Relaxed structures: amorphous Sn35Zn34Al31 oxide

A learned potential made each cell by melting and quenching, and DFT then relaxed it at 0 K.

A cell of the glass, with its volume free (Al12O60Sn14Zn14), relaxed in r2SCAN+rVV10:
100
Lattice="10.6005 0 0 0 10.6005 0 0 0 10.6005" pbc="T T T"
Al 9.762 4.295 0.04
Zn 3.075 6.576 0.515
O 1.186 7.133 0.479
Sn 9.729 7.437 0.814
O 1.816 9.981 0.754
O 7.741 7.881 0.891
O 5.835 9.615 0.897
Zn 4.019 2.523 1.147
O 10.411 1.599 1.244
Al 6.292 6.893 1.169
Sn 3.853 9.758 1.156
Al 7.703 9.669 1.516
O 5.831 3.042 1.637
O 9.623 9.359 1.65
O 4.559 6.969 1.682
O 9.957 4.421 1.791
Zn 1.256 4.626 1.861
O 7.831 0.838 2.077
O 2.759 3.513 2.121
O 6.89 5.592 2.23
Sn 0.498 10.599 2.155
O 4.246 0.804 2.352
Zn 9.178 2.319 2.577
Zn 6.15 1.226 2.772
O 9.767 7.031 2.818
Al 6.183 4.042 3.047
O 3.334 8.983 3.027
O 2.006 6.09 3.073
O 7.327 9.01 3.172
Sn 8.706 5.451 3.335
O 1.706 1.051 3.415
O 7.943 3.636 3.384
Sn 3.78 6.945 3.578
Al 3.285 3.665 3.785
O 4.665 4.823 3.761
Zn 9.165 8.701 3.776
O 10.349 10.128 4.033
Sn 3.453 0.169 4.168
O 6.094 2.507 4.263
O 9.914 2.126 4.525
O 10.174 4.772 4.537
O 5.379 7.411 4.599
Al 6.354 8.867 4.585
O 3.721 2.172 4.758
Al 0.584 0.834 4.867
O 2.031 4.091 4.917
O 5.272 10.293 4.915
Zn 7.962 2.404 5.045
Sn 1.087 5.939 5.004
O 7.828 6.173 5.011
O 2.729 7.036 5.426
O 1.998 10.268 5.496
Zn 6.017 5.783 5.634
O 0.099 7.647 5.688
Al 10.373 3.476 5.811
Al 5.303 2.284 5.866
O 7.489 9.015 5.919
Zn 2.566 2.766 6.292
Zn 8.694 7.423 6.265
O 0.782 1.86 6.448
O 5.403 3.967 6.462
O 6.877 1.519 6.568
O 8.798 3.416 6.636
Sn 1.858 8.55 6.565
Zn 6.237 10.263 6.832
O 0.559 4.85 6.864
O 4.208 1.48 7.11
O 5.385 6.383 7.424
O 3.662 8.882 7.361
O 2.96 3.835 7.844
Al 0.561 0.96 8.022
O 1.073 9.854 8.015
Sn 7.957 2.435 8.115
O 8.122 7.226 8.078
O 1.465 7.253 8.182
Sn 4.852 4.64 8.301
O 9.458 1.058 8.406
Sn 1.628 5.257 8.5
Sn 4.737 7.835 8.625
O 6.044 9.431 8.613
O 6.875 4.377 8.834
Sn 3.544 1.831 8.904
Zn 8.23 8.882 9.015
O 1.646 1.65 9.173
Al 7.526 6.038 9.172
O 6.519 1.642 9.279
O 3.482 5.921 9.297
Sn 1.385 8.685 9.689
O 10.014 8.571 9.767
O 4.472 3.324 9.887
Al 6.136 0.03 9.97
O 6.026 6.659 9.992
O 8.683 3.024 10.079
O 0.82 4.462 10.096
O 3.465 8.457 10.162
O 4.335 0.587 10.256
O 8.908 5.802 10.301
O 7.893 10.277 10.326
Zn 9.203 1.075 10.46
Zn 6.636 3.181 10.55

A cell of the glass, with its volume free (Al12O59Sn14Zn13), relaxed in r2SCAN+rVV10:
98
Lattice="10.6166 0 0 0 10.6166 0 0 0 10.6166" pbc="T T T"
O 2.489 4.145 0.047
Sn 0.839 0.844 0.116
Zn 8.921 6.321 0.465
O 6.841 0.171 0.561
O 5.443 3.493 0.589
Sn 3.572 2.644 0.816
Zn 0.264 3.929 0.797
O 6.616 5.726 0.799
O 8.625 8.097 0.951
Zn 1.694 8.063 1.136
O 1.475 10.001 1.35
Sn 5.259 7.128 1.522
O 1.718 1.948 1.586
O 4.165 0.977 1.685
Zn 2.593 5.301 1.683
O 7.736 2.189 1.798
O 9.112 4.802 1.786
O 3.312 7.007 1.757
Sn 7.243 4.091 1.979
Zn 6.147 0.989 2.135
Al 2.563 0.462 2.456
O 0.969 4.603 2.544
O 6.003 8.667 2.523
Zn 9.332 8.461 2.641
O 3.678 3.824 2.658
O 0.477 7.543 2.786
O 3.157 9.559 3.182
O 5.605 6.213 3.335
O 8.442 6.713 3.39
Sn 10.157 5.668 3.516
Al 4.815 9.48 3.603
O 5.64 0.383 3.847
Zn 2.047 3.453 3.864
O 6.795 4.021 3.915
O 2.177 1.36 3.981
Zn 1.64 8.621 3.998
O 8.293 9.274 4.055
Sn 4.784 4.52 4.255
Sn 6.939 7.691 4.275
O 3.052 5.148 4.924
O 9.197 4.444 4.967
O 5.219 8.464 4.982
O 0.384 9.821 5.067
O 0.58 5.915 5.224
O 4.849 2.749 5.311
Al 9.235 9.985 5.321
Al 5.354 1.09 5.391
O 9.476 1.153 5.438
Sn 0.958 1.233 5.502
O 0.999 3.215 5.504
Al 7.525 4.835 5.456
O 2.684 8.306 5.596
O 5.688 5.185 6.004
O 7.573 6.674 5.986
O 4.202 0.063 6.237
Al 10.566 4.476 6.249
Sn 2.269 6.427 6.265
O 6.818 0.767 6.368
Al 4.239 8.819 6.554
O 8.604 9.396 6.832
Sn 8.385 1.965 6.875
O 7.388 3.693 6.927
Zn 1.443 9.324 7.05
Zn 5.297 3.52 7.115
Zn 9.274 7.618 7.22
O 1.545 0.64 7.287
O 9.741 5.706 7.375
O 3.958 7.036 7.364
O 0.865 7.584 7.354
O 5.908 8.591 7.372
O 9.904 3.159 7.517
Sn 5.952 6.564 7.521
Al 7.045 10.044 7.731
O 1.623 5.196 7.801
Sn 3.572 0.709 8.141
O 3.948 2.665 8.11
O 3.189 9.33 8.12
O 8.09 0.982 8.55
Sn 8.869 4.497 8.656
O 5.444 0.143 8.807
Zn 3.011 4.282 8.758
O 4.945 5.046 8.772
Al 0.559 6.541 8.848
O 7.301 5.829 8.894
O 9.791 7.703 9.182
Zn 3.402 7.812 9.292
O 7.45 9.145 9.266
O 2.612 1.221 9.872
O 7.643 3.484 9.9
Al 6.176 4.631 9.962
O 10.236 5.255 9.979
O 1.789 7.13 10.045
Al 8.963 8.914 10.072
Al 5.991 9.692 10.092
O 5.009 8.24 10.449
Sn 8.253 1.487 10.508
O 10.126 2.37 10.533
O 9.691 10.481 10.484

A cell of the glass, with its volume free (Al12O59Sn14Zn13), relaxed in r2SCAN+rVV10:
98
Lattice="10.4341 0 0 0 10.4341 0 0 0 10.4341" pbc="T T T"
O 4.258 0.253 0.01
O 2.216 1.914 0.044
O 9.93 1.163 0.069
Zn 7.746 7.216 0.096
O 1.438 4.413 0.252
Zn 5.645 4.389 0.427
O 4.875 2.606 0.513
O 9.166 5.847 0.541
Sn 8.526 10.302 0.647
Zn 8.446 2.739 0.807
O 5.996 6.766 0.826
O 7.159 1.333 0.913
Al 4.217 7.009 0.889
O 2.362 6.87 1
Sn 1.948 8.788 1.295
Al 3.549 1.688 1.359
O 4.199 5.271 1.412
O 7.867 8.637 1.386
Zn 0.61 1.56 1.653
O 7.286 4.252 1.999
Sn 2.332 4.961 1.996
O 2.156 0.277 2.097
O 9.881 3.101 2.055
O 3.821 8.606 2.127
Sn 9.262 4.933 2.38
O 9.493 0.215 2.456
O 2.713 3.013 2.59
Zn 6.398 6.085 2.56
O 0.676 8.262 2.739
Zn 9.169 8.426 2.749
O 4.481 1.163 2.994
O 0.646 5.557 2.952
O 8.322 6.633 3.13
Zn 6.785 3.129 3.534
Sn 3.391 9.985 3.634
O 2.849 6.101 3.807
O 5.157 4.107 3.898
Al 1.321 7.019 3.904
Al 8.837 0.432 4.062
O 5.589 6.936 4.109
O 7.95 9.323 4.208
O 8.064 1.977 4.434
Sn 3.84 2.599 4.373
O 8.883 4.602 4.525
Al 8.76 6.315 4.79
O 2.233 8.661 4.859
O 2.544 1.074 4.98
O 10.314 7.121 5.009
O 10.229 0.26 5.135
Sn 4.311 5.675 5.105
Sn 6.45 8.422 5.116
O 4.668 9.47 5.138
Al 8.917 3.144 5.497
Zn 0.385 8.98 5.628
O 0.194 2.788 5.803
O 3.23 3.975 5.762
Al 1.022 1.236 5.916
O 5.14 2.196 5.956
O 7.621 6.901 5.961
Al 3.355 8.788 6.384
Zn 1.432 4.058 6.55
O 5.6 5.041 6.55
O 4.115 7.176 6.591
O 1.706 5.913 6.65
O 6.753 9.567 6.717
Zn 5.481 0.58 6.822
O 7.876 3.573 6.839
Zn 0.003 6.679 6.996
O 9.85 8.623 7.28
O 1.974 8.454 7.524
O 1.25 0.714 7.623
Sn 4.845 3.479 7.615
Sn 7.192 5.69 7.638
O 4.093 9.894 7.693
O 8.652 1.033 7.899
O 9.163 5.655 7.935
Sn 8.172 9.453 8.1
Sn 2.807 6.607 8.231
O 3.335 2.332 8.266
Al 7.769 2.559 8.256
O 0.86 3.554 8.42
O 6.095 1.92 8.497
O 7.12 7.514 8.621
Zn 10.349 1.728 8.729
O 3.449 4.741 8.725
Al 0.56 8.59 8.754
Sn 2.84 0.478 8.977
O 6.269 4.457 8.962
O 0.856 6.785 9.082
Zn 5.415 8.698 9.079
Al 2.366 3.424 9.442
O 8.791 3.39 9.463
Sn 10.221 4.961 9.529
O 6.769 10.026 9.533
O 4.025 7.527 9.577
O 9.439 9.021 9.657
O 1.63 9.491 9.901
Al 5.79 1.191 10.189

A cell of the glass, with its volume free (Al12O60Sn14Zn14), relaxed in r2SCAN+rVV10:
100
Lattice="10.6001 0 0 0 10.6001 0 0 0 10.6001" pbc="T T T"
O 9.656 0.295 -0.001
O 0.608 2.903 0.067
O 8.527 4.276 0.069
Zn 3.475 10.57 0.206
O 4.785 1.449 0.498
Zn 7.081 6.161 0.722
O 1.693 0.438 0.8
O 3.034 3.786 0.77
O 7.268 8.07 0.82
Zn 9.132 8.84 0.834
O 3.765 6.396 1.299
O 7.802 1.767 1.383
Al 4.445 4.681 1.448
O 0.452 8.675 1.724
Zn 1.243 3.734 1.777
O 3.153 9.119 1.79
Zn 9.372 0.762 1.914
O 5.998 3.707 1.948
Sn 2.044 7.33 1.913
Sn 8.284 3.682 2.005
Sn 5.93 1.609 2.06
O 8.076 5.639 2.376
Al 1.677 10.211 2.362
O 5.689 10.287 2.416
O 10.09 3.072 2.55
O 1.402 5.561 2.71
O 8.642 9.596 2.663
Al 4.22 9.633 3.118
O 0.25 0.359 3.227
O 3.973 4.481 3.16
O 2.995 0.276 3.514
Zn 6.904 9.348 3.591
Sn 10.22 8.954 3.744
O 7.511 2.818 3.764
O 5.031 1.964 3.863
O 1.62 8.547 3.871
O 1.778 2.958 3.99
Al 7.995 6.365 4.029
O 9.717 7.069 4.026
O 6.154 5.804 4.102
Zn -0.001 2.143 4.157
Sn 5.638 3.883 4.198
O 4.938 8.544 4.204
Sn 2.419 4.896 4.423
Sn 3.187 1.771 4.827
O 3.301 6.607 4.842
Al 5.042 6.955 4.887
O 7.413 7.905 4.856
O 7.298 0.035 5.177
Al 7.556 1.729 5.169
O 8.382 5.321 5.433
O 3.895 3.727 5.568
Zn 2.227 8.05 5.641
O 9.319 2.018 5.721
O 9.953 9.612 5.687
Zn 10.139 6.333 5.767
O 1.103 5.206 5.959
O 6.634 3.007 6.06
O 1.562 1.028 6.224
O 4.193 1.198 6.446
Zn 8.535 3.741 6.446
Sn 8.034 9.129 6.393
O 5.357 6.534 6.572
O 3.24 9.128 6.822
Zn 7.179 6.266 6.885
Sn 10.355 0.628 6.976
Zn 4.981 2.937 7.037
O 8.969 7.33 7.106
O 1.374 7.294 7.365
Zn 4.665 8.094 7.476
O 6.501 8.857 7.611
Sn 2.925 0.26 7.688
Al 1.518 5.512 7.753
O 8.687 10.481 7.81
O 8.583 4.614 8.127
O 1.253 3.775 8.161
O 0.956 10.12 8.51
O 9.944 1.832 8.671
Al 9.038 6.564 8.732
O 3.044 5.428 8.847
O 4.695 2.858 8.878
O 0.069 5.821 8.995
O 4.384 10.56 9.046
O 2.204 1.525 9.115
O 7.132 2.154 9.123
O 7.327 6.611 9.14
Sn 0.857 8.177 9.066
Sn 10.071 3.821 9.301
Al 8.369 0.816 9.368
Sn 2.818 3.41 9.448
O 4.712 7.861 9.45
Al 5.606 1.233 9.519
Zn 6.764 4.041 9.549
Sn 6.578 8.527 9.61
O 9.586 8.053 9.677
O 6.897 10.481 9.911
Al 0.665 1.098 10.088
Al 3.845 6.496 10.09
O 2.134 7.479 10.382
O 5.416 5.234 10.533

A cell of the glass, with its volume free (Al14O63Sn14Zn14), relaxed in r2SCAN+rVV10:
105
Lattice="10.7598 0 0 0 10.7598 0 0 0 10.7598" pbc="T T T"
O 3.385 7.589 0.013
O 5.893 6.671 0.11
O 10.544 8.068 0.071
O 2.12 9.923 0.126
Sn 8.544 0.815 0.212
Sn 9.996 6 0.202
O 3.137 4.772 0.251
Al 5.864 0.445 0.415
O 1.148 3.317 0.73
O 7.814 9.822 0.82
Zn 3.151 0.503 1.013
Al 10.214 2.97 0.981
Zn 4.983 3.437 1.121
Zn 5.164 8.061 1.089
Sn 1.626 8.181 1.065
O 4.913 9.972 1.223
O 8.462 6.8 1.28
O 6.834 1.525 1.441
O 1.001 6.227 1.402
O 9.453 4.445 1.463
O 9.774 1.422 1.685
Sn 9.044 8.616 1.705
Sn 2.203 4.677 2.107
Zn 7.745 5.059 2.181
O 0.095 9.338 2.348
O 3.466 3.122 2.493
O 6.286 3.771 2.61
O 3.35 0.308 2.932
O 5.28 8.132 3.046
Zn 10.638 0.542 3.104
O 3.716 5.745 3.089
O 2.225 8.157 3.062
Al 6.483 1.963 3.22
Al 4.703 9.918 3.212
O 7.907 8.782 3.311
O 6.115 0.127 3.575
O 1.123 1.899 3.559
O 1.205 4.521 3.828
O 7.527 6.083 3.828
Al 0.743 8.738 3.935
Zn 4.989 4.365 4.021
Al 6.745 7.63 4.093
Sn 3.082 1.865 4.167
Sn 3.698 7.315 4.334
O 7.872 1.747 4.356
O 5.071 2.285 4.436
O 9.69 10.416 4.536
O 10.422 7.554 4.563
Al 0.449 3.107 4.729
Sn 7.711 10.385 4.673
O 9.617 4.15 4.792
Zn 0.287 5.838 4.855
O 4.072 9.315 4.87
O 1.25 9.929 5.106
Al 8.247 5.283 5.182
O 5.451 6.997 5.333
O 7.299 8.548 5.61
O 7.099 4.074 5.733
O 10.367 1.857 5.755
O 1.974 2.9 5.795
O 4.288 4.713 5.755
Sn 8.533 2.703 6.048
O 2.497 7.498 5.984
Al 10.704 0.09 6.053
O 3.459 0.93 6.204
Zn 9.408 8.023 6.228
Zn 5.373 1.474 6.265
Zn 2.597 4.699 6.4
O 6.838 0.172 6.466
O 8.692 6.269 6.524
Sn 2.773 9.693 6.468
O 0.864 5.448 6.694
Zn 5.707 4.531 7.042
Sn 5.837 8.07 7.009
O 9.581 9.792 7.011
O 1.294 0.295 7.303
Al 2.086 1.882 7.326
Al 1.573 6.942 7.516
O 9.314 3.973 7.553
O 8.685 1.587 7.734
O 5.753 2.657 7.714
O 4.383 9.261 7.765
Al 9.778 5.679 7.907
O 10.602 7.332 7.909
O 5.624 6.319 8.129
Sn 7.971 10.499 8.138
O 1.888 8.642 8.177
O 7.145 8.657 8.434
O 0.795 2.604 8.463
O 2.75 5.702 8.496
Al 9.81 2.67 8.578
O 3.187 2.758 8.554
Zn 10.736 9.095 8.869
Al 4.854 2.59 9.188
O 8.736 5.99 9.384
O 0.221 5.093 9.452
Zn 7.216 7.002 9.524
Zn 3.262 9.083 9.453
O 9.512 10.501 9.536
Sn 1.838 3.962 9.6
O 6.864 0.61 9.697
Sn 4.377 5.897 9.801
O 5.339 4.063 10.032
O 9.329 2.565 10.247
O 4.507 1.533 10.652

A cell of the glass, with its volume free (Al12O60Sn14Zn14), relaxed in r2SCAN+rVV10:
100
Lattice="10.5729 0 0 0 10.5729 0 0 0 10.5729" pbc="T T T"
Al 8.556 10.497 0.075
O 3.198 1.864 0.222
O 6.998 0.63 0.304
Sn 1.366 1 0.426
O 9.813 1.132 0.395
O 0.047 3.718 0.477
Zn 3.964 9.466 0.522
O 1.882 9.632 0.637
Al 4.14 3.415 0.704
O 6.384 7.774 0.777
Zn 1.301 5.062 1.035
Al 4.902 6.863 1.119
Sn 7.185 4.138 1.163
O 0.894 7.009 1.202
O 5.684 2.695 1.401
O 8.727 9.331 1.396
O 5.422 5.212 1.522
Al 6.115 1.025 1.725
O 3.663 7.912 1.74
Zn 7.979 7.541 1.823
O 8.27 5.656 1.913
O 4.798 10.485 1.938
Zn 10.081 2.697 2.084
O 3.352 3.826 2.261
O 1.129 1.548 2.356
O 8.209 2.924 2.393
Sn 1.73 8.343 2.463
O 0.734 4.181 3.079
O 6.982 0.697 3.217
Sn 8.664 10.044 3.31
Sn 2.32 2.704 3.533
Zn 4.749 4.585 3.456
Zn 9.164 5.133 3.544
O 10.515 9.25 3.491
O 2.445 9.885 3.557
O 7.62 8.375 3.837
Sn 4.347 10.227 3.848
O 2.332 7.081 3.88
O 4.028 1.681 4.014
Al 7.755 2.25 4.061
O 10.192 6.619 4.147
O 9.337 1.174 4.194
O 6.083 3.305 4.368
Sn 1.272 5.534 4.505
Zn 0.874 0.094 4.558
O 4.72 8.4 4.596
O 8.495 3.802 4.808
O 2.963 4.284 4.751
O 5.701 5.773 4.752
O 1.31 1.912 5.202
Sn 6.409 7.613 5.297
Zn 10.13 8.125 5.35
Al 5.298 2.007 5.428
Al 6.964 4.596 5.41
Zn 2.959 7.893 5.572
O 7.11 1.56 5.654
O 4.853 0.227 5.751
Zn 10.04 2.796 5.812
O 0.171 4.579 5.926
O 7.789 6.276 5.96
O 1.119 9.267 5.969
O 2.285 6.113 6.295
Al 3.374 4.526 6.501
O 8.858 9.449 6.468
O 4.318 2.95 6.575
Zn 2.533 1.942 6.713
O 6.941 4.187 7.148
Sn 7.993 0.587 7.155
O 6.07 8.367 7.224
O 10.007 7.091 7.259
O 3.279 8.533 7.396
O 9.296 2.072 7.541
O 2.09 3.848 7.621
Sn 0.772 5.545 7.566
Al 1.807 9.533 7.551
Sn 4.696 9.991 7.595
O 2.845 0.421 7.825
O 4.288 5.358 7.801
Sn 8.278 5.864 7.866
O 6.18 0.808 7.998
Al 9.433 8.748 8.074
Al 5.694 4.438 8.349
O 9.765 4.714 8.562
O 0.521 9.133 8.698
O 8.254 7.661 8.936
O 8.633 10.188 8.922
O 1.707 6.473 9.047
O 6.665 5.75 9.126
O 0.976 1.848 9.197
Zn 2.652 2.924 9.211
Al 3.324 5.857 9.227
Sn 6.222 7.791 9.314
Sn 9.762 2.82 9.463
O 5.052 9.465 9.514
Zn 6.298 1.878 9.586
O 5.039 3.356 9.56
O 7.82 3.27 10
O 4.439 6.913 9.975
Zn 1.05 7.983 10.132
O 2.954 4.598 10.429
